Relaxed point defects in Ge2NaLi3CdTeSe6 (Cc)

Each is one defect in a periodic cell, named by the atoms that it adds and removes. Nearby atoms may have rearranged, and its site needn't be the most stable one. Unless it was free, the lattice is the bulk crystal's, which may come from another functional.

Cd in place of one Se atom (Cd5Ge8Li12Na4Se23Te4, charge -4), loosely relaxed in r2SCAN+rVV10:
56
Lattice="-9.382 3.5057 0.1663 1.1663 0 -11.0111 0 -14.0228 0" pbc="T T T"
Se -0.68 -5.719 -10.66
Se -4.635 -4.554 -10.576
Se -4.905 -11.495 -10.353
Se -0.809 -12.624 -10.197
Ge -4.415 -9.192 -10.102
Cd -0.114 -8.216 -9.925
Ge -4.239 -2.34 -9.807
Cd -0.268 -1.252 -9.654
Te -6.538 -7.92 -9.073
Se -2.596 -8.732 -8.651
Li -6.001 -5.128 -8.587
Na -2.256 -5.168 -8.367
Se -2.396 -2.226 -8.323
Te -6.258 -1.822 -8.264
Li -5.908 1.244 -8.279
Na -1.924 -11.365 -7.839
Cd -8.352 -3.98 -7.488
Se -7.96 2.373 -7.446
Li -7.168 -9.443 -6.709
Se -4.558 -5.846 -6.627
Se 0.004 -5.331 -6.579
Se -4.052 1.245 -6.562
Li -3.446 -8.179 -6.292
Li -3.469 -1.242 -6.179
Se 0.284 -11.598 -6.077
Ge 0.187 -2.406 -5.812
Ge -8.634 -5.75 -5.485
Li -7.144 -1.345 -5.466
Se -5.3 -9.448 -4.99
Se -1.466 -8.742 -4.814
Ge -4.893 -11.755 -4.652
Ge -4.904 -4.823 -4.554
Se -5.127 -2.475 -4.556
Se -1.467 -1.019 -4.648
Cd -0.967 -6.198 -4.33
Cd -1.083 -12.547 -4.042
Te -7.017 1.096 -3.737
Te -6.954 -5.906 -3.366
Se -3.124 -5.239 -3.08
Li -6.611 -8.607 -2.986
Se -3.375 -11.985 -2.839
Na -3.046 -9.181 -2.568
Li -6.348 -1.492 -2.571
Na -2.947 -2.321 -2.51
Se -8.605 -2.329 -2.261
Se -8.701 -9.429 -1.844
Li -7.828 -4.438 -1.168
Li -7.889 2.298 -1.15
Se -0.549 -9.533 -1.072
Se -5.108 -8.089 -1.077
Se -0.668 -2.332 -0.868
Li -4.016 -5.836 -0.809
Se -4.919 -0.984 -0.645
Li -4.14 1.396 -0.503
Ge -0.073 -11.663 -0.186
Ge -9.095 -1.092 -0.082

Cd in place of one Se atom (Cd5Ge8Li12Na4Se23Te4, charge +3, atomic moments summing to 0.6 μB), relaxed in r2SCAN+rVV10:
56
Lattice="-9.382 3.5057 0.1663 1.1663 0 -11.0111 0 -14.0228 0" pbc="T T T"
Se -4.712 -11.596 -10.605
Cd -1.06 -8.408 -10.522
Se -0.748 -12.975 -10.422
Se -4.617 -4.661 -10.402
Ge -4.31 -9.343 -10.159
Ge -4.248 -2.363 -10.079
Se -0.812 -5.828 -10.048
Cd -0.303 -1.424 -9.478
Te -6.48 -8.244 -9.189
Te -6.543 -1.584 -8.908
Li -5.842 1.425 -8.602
Se -2.632 -9.115 -8.512
Li -5.927 -5.548 -8.473
Se -2.651 -1.964 -8.401
Na -2.072 -11.901 -8.121
Na -2.464 -4.789 -7.97
Se -7.913 2.247 -7.329
Se -4.264 0.956 -6.685
Li -7.184 -9.4 -6.579
Cd -7.638 -3.155 -6.57
Se 0.25 -11.239 -6.372
Se -4.555 -6.049 -6.446
Li -6.484 -0.234 -6.283
Li -3.417 -8.328 -6.229
Se -0.065 -4.58 -6.186
Li -3.468 -1.379 -6.085
Ge 0.511 -2.311 -5.613
Ge -8.649 -5.475 -5.523
Se -5.207 -9.621 -4.962
Se -5.541 -2.545 -4.98
Se -1.326 -8.221 -4.79
Se -1.303 -1.145 -4.798
Ge -4.823 -11.918 -4.736
Ge -4.931 -4.812 -4.524
Cd -0.754 -12.537 -4.301
Cd -1.077 -5.731 -3.974
Te -6.974 0.993 -3.629
Te -7.038 -5.882 -3.393
Se -3.178 -12.457 -3.127
Na -2.893 -9.648 -2.854
Li -6.305 -8.721 -2.856
Se -3.216 -4.664 -2.936
Li -6.609 -1.746 -2.761
Na -2.677 -1.823 -2.323
Se -8.553 -9.488 -1.994
Se -8.762 -2.586 -1.753
Li -7.823 2.248 -1.173
Se -0.534 -9.683 -1.007
Se -4.633 -8.185 -1.036
Li -7.816 -4.735 -0.857
Se -5.095 -1.051 -0.932
Li -4.014 1.258 -0.753
Li -3.917 -5.701 -0.729
Se -0.446 -2.636 -0.568
Ge -0.051 -11.878 -0.283
Ge -0.099 -4.888 -0.044

Cd in place of one Se atom (Cd5Ge8Li12Na4Se23Te4, charge -1, atomic moments summing to 0.5 μB), relaxed in r2SCAN+rVV10:
56
Lattice="-9.382 3.5057 0.1663 1.1663 0 -11.0111 0 -14.0228 0" pbc="T T T"
Se -4.687 -11.627 -10.372
Se -0.728 -12.809 -10.302
Se -0.998 -5.634 -10.313
Ge -4.404 -2.395 -10.293
Ge -4.205 -9.368 -10.049
Cd -0.583 -8.204 -9.741
Cd -0.464 -1.35 -9.485
Te -6.366 -8.195 -9.116
Te -6.48 -1.127 -9.031
Se -2.769 -2.107 -8.487
Li -5.894 1.496 -8.362
Se -2.675 -8.987 -8.298
Li -5.906 -5.583 -8.233
Na -2.088 -11.759 -7.993
Na -2.175 -4.814 -7.773
Se -8.08 -4.613 -7.777
Se -8 2.394 -7.366
Li -7.232 -2.523 -6.733
Se -4.228 1.014 -6.597
Li -7.168 -9.384 -6.524
Se 0.188 -11.485 -6.283
Se -4.39 -5.99 -6.305
Se 0.173 -4.563 -6.191
Li -3.473 -1.357 -6.169
Li -3.351 -8.253 -5.962
Ge -8.315 -5.705 -5.557
Ge -8.763 1.193 -5.484
Se -5.419 -2.475 -4.957
Se -5.209 -9.591 -4.857
Se -1.132 -8.243 -4.755
Se -1.293 -1.266 -4.817
Ge -4.796 -11.906 -4.655
Ge -4.828 -4.677 -4.406
Cd -0.748 -12.727 -4.236
Cd -0.886 -5.705 -4.059
Te -6.98 1.12 -3.547
Se -3.13 -12.376 -3.032
Se -2.977 -4.662 -2.921
Na -2.735 -9.611 -2.81
Li -6.456 -1.564 -2.833
Li -6.239 -8.563 -2.699
Te -6.55 -5.769 -2.73
Li -9.086 -4.823 -2.574
Na -2.745 -1.862 -2.452
Se -8.509 -9.416 -1.866
Se -8.597 -2.437 -1.67
Li -4.064 -5.924 -1.044
Se -4.929 -0.913 -1.004
Li -7.763 2.321 -1.019
Se -4.447 -8.42 -0.93
Se -0.551 -9.554 -0.726
Li -3.987 1.383 -0.677
Se -0.518 -2.451 -0.628
Ge 0.016 -11.779 -0.164
Cd -7.04 -4.616 -0.078
Ge -0.122 -4.694 -0.009

Cd in place of one Se atom (Cd5Ge8Li12Na4Se23Te4, charge -3, atomic moments summing to 0.6 μB), loosely relaxed in r2SCAN+rVV10:
56
Lattice="-9.382 3.5057 0.1663 1.1663 0 -11.0111 0 -14.0228 0" pbc="T T T"
Se -0.866 -5.91 -10.556
Se -4.676 -4.598 -10.525
Se -4.795 -11.587 -10.353
Se -0.792 -12.71 -10.184
Ge -4.315 -9.277 -10.093
Ge -4.238 -2.34 -10.018
Cd -0.037 -8.381 -9.729
Cd -0.318 -1.287 -9.571
Te -6.504 -8.165 -9.022
Te -6.341 -1.487 -8.764
Se -2.53 -8.92 -8.575
Li -6.067 -5.434 -8.621
Se -2.546 -2.149 -8.369
Li -5.98 1.402 -8.355
Na -2.112 -5.023 -8.15
Na -2.17 -11.677 -7.83
Cd -8.157 -3.787 -7.471
Se -8.08 2.214 -7.311
Se -4.494 -5.876 -6.672
Li -7.348 -9.549 -6.612
Se 0.308 -5.149 -6.483
Se -4.393 1.058 -6.441
Li -3.419 -8.205 -6.27
Se 0.175 -11.503 -6.14
Li -3.447 -1.283 -6.138
Li -6.664 -0.624 -5.994
Ge 0.087 -2.403 -5.557
Ge -8.597 -5.677 -5.525
Se -5.35 -9.432 -5.051
Se -1.382 -8.551 -4.797
Se -5.244 -2.495 -4.787
Se -1.537 -0.812 -4.657
Ge -4.968 -11.699 -4.551
Ge -4.897 -4.818 -4.633
Cd -0.832 -6.03 -4.313
Cd -1.071 -12.355 -4.003
Te -7.077 1.188 -3.566
Te -6.911 -5.926 -3.394
Se -3.095 -5.155 -3.139
Li -6.599 -8.658 -2.969
Se -3.356 -11.78 -2.817
Na -2.867 -2.316 -2.654
Li -6.405 -1.481 -2.749
Na -2.923 -8.983 -2.502
Se -8.592 -2.397 -2.048
Se -8.716 -9.515 -1.842
Li -7.796 -4.579 -1.133
Se -0.497 -9.613 -0.953
Se -5.131 -8.094 -1.046
Li -7.855 2.251 -1.05
Li -4.106 -5.781 -0.896
Se -4.791 -1.115 -0.885
Se -0.638 -2.452 -0.757
Li -4.079 1.274 -0.583
Ge -0.03 -11.776 -0.151
Ge -0.031 -4.76 -0.203

Cd in place of one Te atom (Cd5Ge8Li12Na4Se24Te3, charge +2), loosely relaxed in r2SCAN+rVV10:
56
Lattice="-9.382 3.5057 0.1663 1.1663 0 -11.0111 0 -14.0228 0" pbc="T T T"
Ge -8.028 -8.005 -10.734
Se -4.67 -11.654 -10.417
Ge -3.788 -9.564 -10.398
Se -0.785 -5.637 -10.379
Se -4.897 -4.65 -10.431
Ge -4.295 -2.318 -10.225
Se -0.596 -12.645 -10.079
Cd -0.317 -8.165 -9.833
Cd -0.388 -1.216 -9.562
Te -6.4 -1.164 -9.111
Cd -6.45 -6.652 -8.949
Se -2.566 -8.95 -8.565
Se -2.675 -2.148 -8.515
Li -5.845 1.519 -8.216
Na -2.239 -11.77 -7.959
Na -2.143 -4.946 -8.015
Li -5.333 -3.946 -7.769
Se -7.994 -4.84 -7.545
Se -8.042 2.326 -7.322
Se -4.5 -6.193 -6.846
Li -7.492 -2.422 -6.651
Se -4.225 0.945 -6.466
Li -7.393 -9.534 -6.287
Li -3.565 -8.492 -6.287
Se -0.032 -4.491 -6.165
Li -3.301 -1.357 -6.155
Se -0.049 -11.641 -6.108
Ge 0.486 -9.406 -5.725
Ge 0.581 -2.293 -5.557
Se -5.322 -2.728 -5.318
Se -1.365 -8.159 -5.084
Se -5.31 -9.599 -4.94
Ge -5.013 -5.013 -4.845
Ge -4.837 -11.888 -4.589
Se -1.298 -1.252 -4.629
Cd -0.914 -5.727 -4.035
Cd -0.92 -12.743 -3.794
Te -7.121 -5.908 -3.633
Te -6.973 1.071 -3.51
Se -3.393 -5.403 -3.168
Li -6.35 -1.651 -3.073
Na -2.889 -9.178 -2.854
Li -6.509 -8.64 -2.929
Se -3.256 -12.012 -2.842
Na -2.661 -2.655 -2.524
Se -8.559 -2.298 -1.897
Se -8.535 -9.295 -1.641
Se -4.91 -8.077 -1.067
Li -7.984 -4.615 -1.132
Se -4.741 -1.282 -1.137
Li -7.766 2.414 -1.105
Se -0.674 -9.497 -0.886
Li -4.108 -5.678 -0.699
Se -0.47 -2.4 -0.668
Li -3.827 1.063 -0.577
Ge 0.007 -4.638 -0.182

Cd in place of one Te atom (Cd5Ge8Li12Na4Se24Te3, charge -2), relaxed in r2SCAN+rVV10:
56
Lattice="-9.382 3.5057 0.1663 1.1663 0 -11.0111 0 -14.0228 0" pbc="T T T"
Se -1.097 -12.595 -10.619
Se -4.71 -11.327 -10.538
Se -4.778 -4.553 -10.361
Se -0.733 -5.638 -10.184
Ge -4.263 -2.264 -10.123
Ge -4.301 -8.975 -9.95
Cd -0.414 -0.921 -9.673
Cd -0.33 -8.236 -9.629
Cd -6.731 -8.991 -9.16
Te -6.397 -1.08 -9.045
Li -5.889 1.689 -8.574
Se -2.613 -1.919 -8.462
Se -2.508 -8.896 -8.367
Na -2.364 -11.72 -8.232
Li -5.757 -5.394 -8.208
Na -2.068 -4.658 -7.856
Se -7.79 3.081 -7.842
Se -7.992 -4.754 -7.346
Li -7.281 -2.457 -6.611
Se -4.417 1.102 -6.624
Se -4.161 -5.982 -6.465
Se -0.026 -11.511 -6.321
Li -3.464 -1.192 -6.177
Li -3.408 -8.372 -6.096
Li -7.404 -9.444 -5.956
Se 0.042 -4.833 -6.016
Ge -8.614 1.046 -5.765
Ge 0.522 -9.347 -5.592
Se -5.335 -2.492 -5
Se -1.267 -1.386 -4.995
Se -5.241 -9.505 -4.765
Ge -4.95 -11.861 -4.627
Se -1.378 -8.431 -4.595
Ge -4.865 -4.757 -4.624
Cd -0.963 -12.92 -4.247
Cd -1.055 -5.86 -3.938
Te -6.993 -5.897 -3.554
Te -7.043 1.174 -3.446
Se -3.253 -12.304 -3.058
Se -3.282 -4.946 -2.878
Li -6.48 -1.494 -2.915
Li -6.392 -8.597 -2.653
Na -2.64 -2.163 -2.663
Na -2.952 -9.565 -2.41
Se -8.723 -9.248 -1.987
Se -8.612 -2.315 -1.79
Li -7.831 -4.609 -1.059
Se -4.807 -1.244 -1.074
Li -7.843 2.561 -1.117
Se -4.739 -7.956 -0.929
Li -4.403 1.224 -0.894
Se -0.584 -9.37 -0.778
Se -0.513 -2.387 -0.675
Li -4.014 -5.632 -0.575
Ge -0.134 -11.637 -0.136
Ge -0.007 -4.613 -0.093

Cd in place of one Te atom (Cd5Ge8Li12Na4Se24Te3, charge +1, atomic moments summing to 0.6 μB), loosely relaxed in r2SCAN+rVV10:
56
Lattice="-9.382 3.5057 0.1663 1.1663 0 -11.0111 0 -14.0228 0" pbc="T T T"
Se -4.877 -4.628 -10.454
Se -0.726 -5.714 -10.424
Se -0.74 -12.693 -10.165
Se -4.809 -11.266 -10.246
Ge -4.291 -2.318 -10.215
Ge -4.332 -8.945 -10.048
Cd -0.337 -8.27 -9.821
Cd -0.442 -1.235 -9.565
Te -6.387 -1.171 -9.082
Cd -6.222 -7.064 -9.028
Se -2.557 -8.693 -8.488
Se -2.673 -2.239 -8.49
Li -5.856 1.545 -8.273
Na -2.374 -11.524 -8.124
Na -2.098 -5.061 -8.065
Li -5.292 -4.081 -7.824
Se -7.863 -5.11 -7.656
Se -8.05 2.329 -7.342
Se -4.386 -6.188 -6.757
Li -7.511 -2.591 -6.753
Se -4.187 0.984 -6.529
Se -0.096 -11.682 -6.205
Li -7.401 -9.575 -6.188
Li -3.41 -8.445 -6.182
Se 0.019 -4.553 -6.204
Li -3.38 -1.365 -6.197
Ge 0.577 -9.488 -5.752
Ge 0.569 -2.336 -5.609
Se -5.399 -2.729 -5.313
Se -1.222 -8.231 -4.962
Se -5.251 -9.586 -4.916
Ge -4.941 -4.988 -4.814
Se -1.339 -1.331 -4.702
Ge -4.826 -11.894 -4.635
Cd -0.864 -5.735 -4.032
Cd -0.953 -12.8 -3.926
Te -7.034 -6.018 -3.655
Te -6.988 1.107 -3.545
Se -3.299 -5.25 -3.134
Li -6.298 -1.584 -3.039
Se -3.287 -12.182 -2.872
Na -2.915 -9.327 -2.759
Li -6.418 -8.691 -2.812
Na -2.671 -2.516 -2.466
Se -8.489 -2.292 -1.898
Se -8.595 -9.347 -1.753
Li -7.94 -4.653 -1.18
Se -4.833 -8.004 -1.052
Se -4.74 -1.137 -1.054
Li -7.754 2.441 -1.009
Se -0.653 -9.51 -0.916
Li -4.091 -5.663 -0.724
Se -0.451 -2.418 -0.649
Li -4.132 1.374 -0.507
Ge -9.338 -1.154 -0.006
Ge -9.328 -8.099 0.166

Cd in place of one Te atom (Cd5Ge8Li12Na4Se24Te3, charge -1, atomic moments summing to 0.6 μB), relaxed in r2SCAN+rVV10:
56
Lattice="-9.382 3.5057 0.1663 1.1663 0 -11.0111 0 -14.0228 0" pbc="T T T"
Se -1.08 -12.697 -10.584
Se -4.779 -11.364 -10.479
Se -4.756 -4.564 -10.427
Se -0.743 -5.696 -10.254
Ge -4.293 -2.274 -10.167
Ge -4.306 -9.017 -9.856
Cd -0.462 -1.053 -9.683
Cd -0.315 -8.267 -9.613
Cd -6.746 -9.208 -9.072
Te -6.42 -1.128 -9.088
Se -2.67 -1.935 -8.477
Li -5.905 1.592 -8.525
Se -2.472 -8.963 -8.336
Li -5.773 -5.351 -8.258
Na -2.326 -11.771 -8.226
Na -2.146 -4.679 -8.006
Se -7.915 2.808 -7.658
Se -7.978 -4.638 -7.332
Li -7.235 -2.358 -6.606
Se -4.374 1.114 -6.606
Se -4.173 -5.974 -6.52
Se 0.003 -11.467 -6.327
Se 0.073 -4.578 -6.199
Li -3.505 -1.206 -6.212
Li -3.369 -8.33 -6.097
Li -7.423 -9.459 -5.94
Ge 0.57 -9.292 -5.612
Ge -8.731 1.24 -5.58
Se -5.314 -2.484 -4.986
Se -1.332 -1.229 -4.936
Se -5.241 -9.464 -4.8
Ge -4.844 -4.763 -4.66
Ge -4.903 -11.798 -4.649
Se -1.311 -8.324 -4.616
Cd -0.959 -12.728 -4.182
Cd -0.965 -5.734 -4.078
Te -6.958 -5.899 -3.568
Te -7.014 1.19 -3.489
Se -3.272 -12.213 -3.011
Se -3.229 -4.988 -2.949
Li -6.478 -1.527 -2.921
Li -6.381 -8.589 -2.646
Na -2.705 -2.194 -2.639
Na -2.883 -9.45 -2.379
Se -8.694 -9.278 -1.96
Se -8.616 -2.343 -1.847
Li -7.835 -4.648 -1.086
Se -4.836 -1.192 -1.088
Li -7.854 2.525 -1.119
Se -4.794 -7.998 -0.854
Li -4.395 1.254 -0.821
Se -0.519 -9.484 -0.69
Se -0.523 -2.42 -0.702
Li -4.01 -5.661 -0.644
Ge -0.111 -11.764 -0.068
Ge -0.022 -4.654 -0.143

Cd in place of one Te atom (Cd5Ge8Li12Na4Se24Te3, charge -3, atomic moments summing to 0.6 μB), relaxed in r2SCAN+rVV10:
56
Lattice="-9.382 3.5057 0.1663 1.1663 0 -11.0111 0 -14.0228 0" pbc="T T T"
Se -1.074 -12.594 -10.625
Se -4.687 -11.355 -10.514
Se -4.726 -4.55 -10.352
Se -0.78 -5.596 -10.23
Ge -4.263 -2.257 -10.109
Ge -4.278 -9.004 -9.905
Cd -0.336 -8.204 -9.727
Cd -0.397 -0.916 -9.665
Cd -6.726 -8.969 -9.151
Te -6.409 -1.081 -9.045
Li -5.875 1.661 -8.579
Se -2.606 -1.9 -8.453
Se -2.474 -8.913 -8.353
Na -2.331 -11.746 -8.212
Li -5.699 -5.337 -8.198
Se -7.759 3.06 -7.862
Na -2.081 -4.673 -7.844
Se -7.968 -4.772 -7.582
Li -7.317 -2.548 -6.678
Se -4.423 1.087 -6.618
Se -4.179 -5.963 -6.406
Se -0.074 -11.528 -6.336
Li -3.476 -1.211 -6.151
Li -3.429 -8.349 -6.083
Se 0.05 -4.865 -6.012
Li -7.503 -9.488 -5.932
Ge -8.626 1.016 -5.75
Ge 0.565 -9.292 -5.61
Se -5.379 -2.497 -5.024
Se -1.271 -1.39 -4.986
Se -5.303 -9.525 -4.781
Ge -4.975 -11.87 -4.629
Se -1.472 -8.458 -4.566
Ge -4.88 -4.748 -4.538
Cd -0.957 -12.89 -4.271
Cd -1.103 -5.943 -3.961
Te -7.047 1.152 -3.435
Te -6.886 -5.871 -3.333
Se -3.27 -12.333 -3.066
Se -3.2 -4.802 -2.87
Li -6.499 -1.521 -2.933
Li -6.38 -8.538 -2.639
Na -2.629 -2.038 -2.626
Na -2.982 -9.589 -2.436
Se -8.71 -9.277 -1.987
Se -8.631 -2.322 -1.791
Se -4.842 -1.218 -1.065
Li -7.801 2.559 -1.107
Li -7.818 -4.589 -1.004
Se -0.59 -9.39 -0.862
Se -4.702 -8.002 -0.886
Li -4.382 1.234 -0.881
Li -4.039 -5.628 -0.676
Se -0.487 -2.363 -0.674
Ge -0.113 -11.624 -0.156
Ge -0.022 -4.606 -0.107

Cd in place of one Na atom (Cd5Ge8Li12Na3Se24Te4, charge +1), loosely relaxed in r2SCAN+rVV10:
56
Lattice="-9.382 3.5057 0.1663 1.1663 0 -11.0111 0 -14.0228 0" pbc="T T T"
Se -4.711 -11.507 -10.491
Se -4.808 -4.577 -10.543
Se -0.803 -12.711 -10.251
Ge -4.288 -9.218 -10.215
Ge -4.346 -2.324 -10.21
Se -0.842 -5.718 -10.138
Cd -0.375 -8.346 -9.577
Cd -0.396 -1.206 -9.576
Te -6.438 -8.192 -9.092
Te -6.399 -1.137 -9.039
Se -2.712 -8.834 -8.484
Se -2.683 -2.055 -8.478
Li -5.819 -5.523 -8.438
Li -5.847 1.598 -8.425
Na -2.243 -11.579 -8.061
Cd -1.975 -4.579 -7.908
Se -7.977 -4.672 -7.414
Se -8.022 2.358 -7.382
Se -4.038 -5.832 -6.666
Li -7.233 -9.402 -6.579
Li -7.194 -2.418 -6.635
Se -4.229 1.069 -6.629
Se 0.049 -11.553 -6.261
Se 0.112 -4.556 -6.155
Li -3.451 -1.253 -6.173
Li -3.418 -8.281 -6.136
Ge 0.58 -2.265 -5.637
Ge -8.774 -5.833 -5.525
Se -5.288 -9.535 -4.956
Se -5.315 -2.426 -4.943
Se -1.336 -1.269 -4.783
Ge -4.849 -11.83 -4.715
Se -1.276 -8.316 -4.75
Ge -4.778 -4.685 -4.732
Cd -0.929 -12.72 -4.115
Cd -0.944 -5.779 -4.033
Te -6.877 -5.93 -3.721
Te -6.996 1.119 -3.593
Se -3.266 -12.23 -3.005
Se -3.227 -5.044 -2.99
Li -6.424 -8.633 -2.867
Li -6.487 -1.599 -2.796
Na -2.848 -9.446 -2.594
Na -2.798 -2.265 -2.547
Se -8.632 -9.368 -1.858
Se -8.704 -2.379 -1.742
Li -7.853 -4.72 -1.198
Se -4.804 -8.06 -1.09
Li -7.823 2.367 -1.093
Se -4.838 -1.074 -1.007
Se -0.58 -9.498 -0.73
Li -4.053 -5.711 -0.672
Se -0.558 -2.458 -0.662
Li -4.049 1.298 -0.665
Ge -0.046 -11.715 -0.134
Ge -0.058 -4.661 -0.032

Cd in place of one Ge atom (Cd5Ge7Li12Na4Se24Te4, charge -2), loosely relaxed in r2SCAN+rVV10:
56
Lattice="-9.382 3.5057 0.1663 1.1663 0 -11.0111 0 -14.0228 0" pbc="T T T"
Se -4.801 -11.59 -10.465
Se -4.726 -4.464 -10.474
Se -0.75 -12.673 -10.242
Se -0.939 -5.729 -10.198
Ge -4.304 -9.327 -10.149
Ge -4.293 -2.165 -10.104
Cd -0.3 -1.289 -9.712
Cd -0.491 -8.132 -9.528
Te -6.412 -8.14 -9.084
Te -6.354 -1.205 -8.935
Se -2.572 -1.828 -8.487
Se -2.716 -9.095 -8.423
Li -5.864 -5.41 -8.434
Li -5.838 1.415 -8.335
Na -2.281 -4.608 -8.1
Na -2.165 -11.803 -7.995
Se -8.026 -4.67 -7.35
Se -7.991 2.372 -7.376
Li -7.21 -9.401 -6.623
Se -4.252 -5.968 -6.611
Li -7.169 -2.395 -6.554
Se -4.197 1.077 -6.473
Se 0.063 -4.511 -6.312
Se 0.081 -11.615 -6.183
Li -3.51 -8.318 -6.197
Li -3.428 -1.309 -6.214
Ge 0.591 -2.31 -5.665
Ge 0.576 -9.368 -5.649
Se -5.339 -9.492 -4.937
Se -1.366 -8.346 -4.859
Se -5.201 -2.552 -4.937
Se -1.335 -1.313 -4.768
Ge -4.825 -4.851 -4.671
Ge -4.866 -11.769 -4.613
Cd -0.837 -5.788 -4.16
Cd -0.993 -12.796 -4.053
Te -6.975 -5.932 -3.597
Te -6.998 1.137 -3.551
Se -3.217 -5.292 -3
Se -3.235 -11.995 -2.909
Li -6.408 -8.557 -2.865
Li -6.351 -1.577 -2.9
Na -2.696 -9.209 -2.501
Na -2.84 -2.469 -2.509
Se -8.46 -2.471 -2.153
Se -8.601 -9.214 -1.877
Li -7.793 -4.58 -1.143
Li -7.886 2.498 -1.112
Se -4.836 -8.148 -1.019
Se -4.812 -1.048 -1.029
Se -0.576 -2.196 -0.888
Se -0.509 -9.377 -0.606
Li -4.074 -5.784 -0.59
Li -4.03 1.278 -0.62
Cd 0.02 -4.661 -0.265
Ge -0.04 -11.622 -0.121

Cd in place of one Ge atom (Cd5Ge7Li12Na4Se24Te4, charge -1, atomic moments summing to 0.6 μB), loosely relaxed in r2SCAN+rVV10:
56
Lattice="-9.382 3.5057 0.1663 1.1663 0 -11.0111 0 -14.0228 0" pbc="T T T"
Se -4.8 -11.563 -10.523
Se -4.67 -4.486 -10.446
Se -0.761 -12.639 -10.266
Ge -4.283 -9.304 -10.151
Ge -4.301 -2.177 -10.145
Se -0.816 -5.75 -10.025
Cd -0.355 -1.233 -9.721
Cd -0.435 -8.246 -9.487
Te -6.398 -8.146 -9.074
Te -6.414 -1.243 -8.947
Se -2.64 -1.764 -8.495
Se -2.696 -9.121 -8.415
Li -5.843 -5.441 -8.401
Li -5.919 1.528 -8.426
Na -2.202 -11.856 -7.985
Na -2.323 -4.545 -8.038
Se -8.046 2.403 -7.404
Se -7.993 -4.672 -7.315
Li -7.216 -9.388 -6.608
Se -4.235 -6.007 -6.582
Se -4.336 1.027 -6.554
Li -7.194 -2.397 -6.488
Se 0.052 -4.501 -6.313
Se 0.072 -11.599 -6.193
Li -3.46 -8.342 -6.167
Li -3.424 -1.291 -6.185
Ge 0.567 -2.293 -5.684
Ge 0.59 -9.371 -5.619
Se -5.326 -9.509 -4.943
Se -5.185 -2.576 -4.942
Se -1.332 -8.333 -4.801
Se -1.339 -1.281 -4.78
Ge -4.902 -11.797 -4.657
Ge -4.809 -4.878 -4.652
Cd -0.812 -5.77 -4.151
Cd -0.938 -12.778 -4.046
Te -6.958 -5.939 -3.567
Te -7.031 1.134 -3.573
Se -3.256 -12.092 -2.979
Se -3.18 -5.281 -2.987
Li -6.345 -1.563 -2.953
Li -6.342 -8.563 -2.83
Na -2.922 -2.423 -2.613
Na -2.716 -9.315 -2.51
Se -8.423 -2.479 -2.123
Se -8.567 -9.23 -1.864
Li -7.758 -4.613 -1.106
Li -7.922 2.455 -1.137
Se -4.752 -8.087 -0.98
Se -4.854 -1.025 -1.044
Se -0.685 -2.188 -0.91
Li -4.035 1.299 -0.655
Se -0.492 -9.386 -0.622
Li -3.95 -5.702 -0.58
Cd -0.028 -4.62 -0.338
Ge -0.015 -11.631 -0.119

Ge in place of one Se atom (Cd4Ge9Li12Na4Se23Te4, charge -2), relaxed in r2SCAN+rVV10:
56
Lattice="-9.382 3.5057 0.1663 1.1663 0 -11.0111 0 -14.0228 0" pbc="T T T"
Se -4.745 -4.516 -10.545
Se -4.801 -11.398 -10.44
Se -0.732 -5.787 -10.414
Se -0.844 -12.694 -10.204
Ge -4.221 -2.26 -10.203
Ge -4.395 -9.1 -10.121
Cd -0.355 -1.235 -9.558
Cd -0.176 -8.313 -9.409
Te -6.345 -1.042 -9.228
Te -6.539 -7.997 -9.01
Se -2.709 -8.738 -8.513
Li -5.802 -5.199 -8.357
Se -2.64 -2.085 -8.441
Li -5.852 1.627 -8.382
Na -2.009 -4.903 -8.012
Na -2.164 -11.483 -7.941
Se -8.014 2.297 -7.414
Ge -8.03 -4.287 -7.246
Li -7.263 -9.493 -6.612
Se -4.253 -5.937 -6.557
Li -6.642 -2.139 -6.646
Se -4.225 1.123 -6.569
Se 0.32 -5.697 -6.507
Se 0.141 -11.564 -6.189
Li -3.434 -8.296 -6.11
Li -3.35 -1.198 -6.143
Ge 0.338 -2.608 -5.789
Ge 0.554 -9.272 -5.668
Se -5.341 -9.494 -4.95
Se -5.103 -2.475 -4.785
Se -1.312 -1.125 -4.776
Ge -4.944 -11.8 -4.646
Se -1.451 -8.69 -4.555
Ge -4.831 -4.806 -4.618
Cd -0.913 -6.139 -4.209
Cd -1.017 -12.64 -4.089
Te -7.077 1.176 -3.636
Te -6.998 -5.836 -3.516
Se -3.11 -5.182 -3.032
Se -3.338 -12.139 -2.935
Li -6.578 -8.554 -2.915
Li -6.35 -1.393 -2.832
Na -2.753 -2.36 -2.715
Na -3.039 -9.402 -2.361
Se -8.55 -2.3 -1.954
Se -8.717 -9.362 -1.801
Se -5.032 -7.965 -1.051
Li -7.9 -4.607 -1.116
Li -7.829 2.378 -1.149
Se -4.645 -1.078 -1.027
Se -0.65 -9.46 -0.715
Li -4.02 -5.695 -0.74
Se -0.562 -2.438 -0.742
Li -4.121 1.343 -0.604
Ge -0.037 -4.678 -0.236
Ge -0.104 -11.66 -0.097
